Relaxed structures: TiSi2

The amount of Cd in TiSi2 was varied, by putting it in place of one Si atom in cells of 27 and 9 atoms. In each cell the atoms and the lattice relaxed.

Cd substituting for Si in TiSi2 (P6222), 5.56% Cd, relaxed in r2SCAN:
27
Lattice="2.3713 4.12 -6.6171 2.3713 -4.12 -6.6171 -4.7439 0 -6.6176" pbc="T T T"
Si -1.178 -0.699 -15.416
Si 1.131 0.653 -15.417
Ti -1.184 2.063 -15.42
Si -0.008 -1.331 -13.211
Ti 2.322 -0.038 -13.227
Si 0.006 1.324 -13.234
Si 1.149 -0.643 -11.042
Si -1.152 0.674 -11.024
Ti 1.171 2.078 -11.026
Si -1.241 3.483 -11.049
Ti -1.119 -2.048 -10.916
Si 3.523 0.626 -10.922
Ti 1.118 -2.048 -8.935
Si -3.524 0.626 -8.929
Si -1.15 -0.643 -8.81
Si 1.151 0.674 -8.827
Ti -1.172 2.078 -8.825
Si 1.239 3.483 -8.803
Cd 2.371 -2.739 -6.617
Si 0.007 -1.331 -6.641
Ti -2.324 -0.038 -6.625
Ti 2.371 0.078 -6.617
Si -0.007 1.324 -6.618
Si 2.371 2.735 -6.617
Si 1.177 -0.699 -4.435
Si -1.133 0.653 -4.435
Ti 1.182 2.063 -4.432

Cd substituting for Si in TiSi2 (P6222), 5.56% Cd, relaxed in PBEsol:
27
Lattice="2.3592 4.0978 -6.5958 2.3592 -4.0978 -6.5958 -4.72 0 -6.5963" pbc="T T T"
Si -1.177 -0.697 -15.369
Si 1.134 0.655 -15.367
Ti -1.177 2.053 -15.372
Si -0.006 -1.335 -13.171
Ti 2.313 -0.035 -13.184
Si 0.005 1.327 -13.19
Si 1.149 -0.648 -11.007
Si -1.157 0.675 -10.989
Ti 1.166 2.065 -10.991
Si -1.22 3.456 -11.009
Ti -1.115 -2.038 -10.886
Si 3.505 0.633 -10.897
Ti 1.114 -2.038 -8.902
Si -3.506 0.633 -8.891
Si -1.151 -0.648 -8.781
Si 1.155 0.675 -8.799
Ti -1.167 2.065 -8.797
Si 1.218 3.456 -8.779
Cd 2.359 -2.723 -6.596
Si 0.005 -1.335 -6.617
Ti -2.315 -0.035 -6.604
Ti 2.359 0.074 -6.596
Si -0.007 1.327 -6.598
Si 2.359 2.719 -6.596
Si 1.176 -0.697 -4.419
Si -1.135 0.655 -4.421
Ti 1.176 2.053 -4.416

Cd substituting for Si in TiSi2 (P6222), 5.56% Cd, relaxed in r2SCAN+SOC:
27
Lattice="2.3721 4.1195 -6.6173 2.3721 -4.1195 -6.6173 -4.7417 0 -6.6164" pbc="T T T"
Si -1.176 -0.699 -15.416
Si 1.134 0.653 -15.416
Ti -1.18 2.062 -15.419
Si -0.006 -1.331 -13.211
Ti 2.325 -0.038 -13.227
Si 0.009 1.323 -13.233
Si 1.151 -0.643 -11.042
Si -1.15 0.674 -11.024
Ti 1.173 2.08 -11.025
Si -1.237 3.484 -11.049
Ti -1.117 -2.047 -10.916
Si 3.524 0.627 -10.924
Ti 1.119 -2.047 -8.935
Si -3.522 0.627 -8.927
Si -1.148 -0.643 -8.809
Si 1.153 0.674 -8.827
Ti -1.17 2.08 -8.826
Si 1.24 3.484 -8.802
Cd 2.372 -2.738 -6.617
Si 0.008 -1.331 -6.64
Ti -2.322 -0.038 -6.624
Ti 2.372 0.076 -6.617
Si -0.006 1.323 -6.618
Si 2.372 2.732 -6.617
Si 1.179 -0.699 -4.435
Si -1.132 0.653 -4.435
Ti 1.183 2.062 -4.432

Cd substituting for Si in TiSi2 (P6222), 5.56% Cd, relaxed in HISS:
27
Lattice="2.3552 4.0946 -6.5594 2.3552 -4.0946 -6.5594 -4.7167 0 -6.5617" pbc="T T T"
Si -1.179 -0.702 -15.285
Si 1.119 0.651 -15.28
Ti -1.181 2.05 -15.28
Si -0.018 -1.324 -13.097
Ti 2.299 -0.047 -13.114
Si 0.002 1.312 -13.119
Si -1.24 3.467 -10.956
Si 1.142 -0.64 -10.949
Si -1.148 0.666 -10.928
Ti 1.154 2.07 -10.931
Ti -1.106 -2.037 -10.811
Si 3.497 0.626 -10.824
Ti 1.1 -2.037 -8.869
Si -3.504 0.626 -8.856
Si 1.142 0.666 -8.752
Si -1.148 -0.64 -8.732
Ti -1.161 2.07 -8.75
Si 1.234 3.467 -8.725
Cd 2.355 -2.715 -6.559
Si 0.011 -1.324 -6.583
Ti -2.306 -0.047 -6.566
Ti 2.355 0.086 -6.559
Si -0.008 1.312 -6.561
Si 2.355 2.728 -6.559
Si 1.173 -0.702 -4.395
Si -1.125 0.651 -4.401
Ti 1.175 2.05 -4.401

Cd substituting for Si in TiSi2 (P6222), 5.56% Cd, relaxed in HSE06:
27
Lattice="2.3667 4.113 -6.5942 2.3667 -4.113 -6.5942 -4.7383 0 -6.596" pbc="T T T"
Si -1.185 -0.704 -15.365
Si 1.127 0.655 -15.362
Ti -1.185 2.059 -15.363
Si -0.015 -1.334 -13.166
Ti 2.312 -0.045 -13.184
Si 0.003 1.322 -13.189
Si 1.15 -0.645 -11.006
Si -1.156 0.673 -10.986
Ti 1.162 2.079 -10.989
Si -1.241 3.479 -11.012
Ti -1.111 -2.045 -10.871
Si 3.513 0.629 -10.885
Ti 1.106 -2.045 -8.914
Si -3.518 0.629 -8.899
Si -1.155 -0.645 -8.778
Si 1.151 0.673 -8.798
Ti -1.167 2.079 -8.795
Si 1.236 3.479 -8.772
Cd 2.367 -2.729 -6.594
Si 0.01 -1.334 -6.619
Ti -2.316 -0.045 -6.601
Ti 2.367 0.085 -6.594
Si -0.008 1.322 -6.596
Si 2.367 2.738 -6.594
Si 1.18 -0.704 -4.419
Si -1.132 0.655 -4.423
Ti 1.181 2.059 -4.421

Cd substituting for Si in TiSi2 (P6222), 16.7% Cd, relaxed in r2SCAN:
9
Lattice="4.8161 0 0.0159 -2.408 4.2051 -0.0079 0.022 0 6.7282" pbc="T T T"
Ti 2.408 0.023 0.008
Cd 0 1.403 0
Si 2.408 2.78 0.008
Si -1.223 3.555 2.184
Si 3.592 0.615 2.34
Ti 1.269 2.137 2.355
Si 1.246 0.615 4.404
Ti 3.569 2.137 4.389
Si 1.245 3.555 4.544

Cd substituting for Si in TiSi2 (P6222), 16.7% Cd, relaxed in PBEsol:
9
Lattice="4.7884 0 0.0149 -2.3942 4.1741 -0.0075 0.0207 0 6.6983" pbc="T T T"
Ti 2.394 0.019 0.007
Cd 0 1.391 0
Si 2.394 2.756 0.007
Si -1.207 3.515 2.18
Si 3.568 0.627 2.321
Ti 1.255 2.123 2.339
Si 1.241 0.627 4.392
Ti 3.555 2.123 4.375
Si 1.228 3.515 4.518

Cd substituting for Si in TiSi2 (P6222), 16.7% Cd, relaxed in r2SCAN+SOC:
9
Lattice="4.8149 0 0.0164 -2.4075 4.2035 -0.0082 0.0228 0 6.7286" pbc="T T T"
Ti 2.407 0.022 0.008
Cd 0 1.401 0
Si 2.407 2.78 0.008
Si -1.224 3.554 2.184
Si 3.591 0.614 2.341
Ti 1.267 2.137 2.356
Si 1.247 0.614 4.404
Ti 3.57 2.137 4.389
Si 1.247 3.554 4.544

Cd substituting for Si in TiSi2 (P6222), 16.7% Cd, relaxed in HISS:
9
Lattice="4.7989 0 0.0061 -2.3995 4.1825 -0.0031 0.0085 0 6.6612" pbc="T T T"
Ti 2.399 0.016 0.003
Cd 0 1.389 0
Si 2.399 2.756 0.003
Si -1.218 3.539 2.158
Si 3.575 0.615 2.308
Ti 1.275 2.131 2.335
Ti 3.532 2.131 4.332
Si 1.233 0.615 4.359
Si 1.226 3.539 4.503

Cd substituting for Si in TiSi2 (P6222), 16.7% Cd, relaxed in HSE06:
9
Lattice="4.8194 0 0.0132 -2.4097 4.1978 -0.0066 0.0184 0 6.6967" pbc="T T T"
Ti 2.41 0.022 0.007
Cd 0 1.399 0
Si 2.41 2.765 0.007
Si -1.217 3.545 2.17
Si 3.591 0.62 2.324
Ti 1.28 2.138 2.348
Si 1.247 0.62 4.386
Ti 3.558 2.138 4.362
Si 1.236 3.545 4.527
